Relaxed structures from a DFT study of the aqueous oxidation of the Si-C bond of SiF3-CH3 (a cluster model of a low-k organosilicate) by H2O2; 3 further explicit waters, multistep oxidation

They can include metastable forms and fragments. Learned potentials proposed many of the starting structures.

The reactants' complex (1 C, 3 F, 11 H, 5 O and 1 Si atoms, singlet), relaxed in B3LYP-D4 in a continuum of water:
21
pbc="F F F"
F 2.255 2.069 0.513
Si 2.257 0.585 -0.084
F 3.738 0.053 0.243
F 1.328 -0.298 0.87
C 1.913 0.45 -1.862
O -1.536 1.307 -1.145
O -0.564 1.795 -0.197
O -1.58 0.896 2.123
O -1.126 -1.355 -1.172
O -1.459 -1.825 1.549
H 2.697 0.977 -2.429
H 1.925 -0.612 -2.156
H 0.934 0.88 -2.111
H -1.334 0.33 -1.196
H -0.96 1.527 0.679
H -1.598 -0.08 1.986
H -2.503 1.147 2.278
H -0.233 -1.622 -1.439
H -1.196 -1.601 -0.221
H -0.72 -2.262 2.002
H -2.238 -2.359 1.77

The products' complex (1 C, 3 F, 11 H, 5 O and 1 Si atoms, singlet), relaxed in B3LYP-D4 in a continuum of water:
21
pbc="F F F"
F -1.587 -0.033 -0.648
Si -1.069 -1.555 -1.154
F -2.304 -1.621 -2.233
F -0.553 -3.1 -1.676
C 0.927 2.46 -1.137
O 1.372 1.278 -0.458
O -1.323 -2.13 0.401
O 0.383 -0.871 -1.645
O -0.989 -0.454 2.473
O 0.83 1.211 1.939
H -0.17 2.546 -1.102
H 1.377 3.326 -0.633
H 1.261 2.436 -2.185
H 1.063 1.222 0.875
H -1.12 -1.108 1.734
H 1.007 0.467 -0.914
H 1.027 -1.495 -2.011
H 1.637 0.966 2.425
H -0.775 -0.98 3.259
H 0.096 0.496 2.155
H -1.09 -3.061 0.534

An intermediate (1 C, 3 F, 11 H, 5 O and 1 Si atoms, singlet), relaxed in B3LYP-D4 in a continuum of water:
21
pbc="F F F"
F 1.61 2.513 -1.236
Si 1.407 0.886 -1.265
F 2.191 0.805 -2.769
F -0.003 0.42 -1.988
C 2.58 -0.318 -0.461
O 0.502 1.017 0.338
O -0.633 1.91 0.369
O -2.458 0.108 -0.667
O -2.156 -1.667 1.362
O 0.056 -0.668 2.068
H 2.474 -1.297 -0.957
H 2.436 -0.456 0.618
H 3.613 0.021 -0.638
H 0.277 0.074 1.306
H -1.371 1.338 0.042
H -3.313 0.378 -1.038
H -1.873 -0.048 -1.43
H -2.365 -1.114 0.568
H -2.065 -2.577 1.036
H -0.854 -1.114 1.821
H -0.055 -0.21 2.92
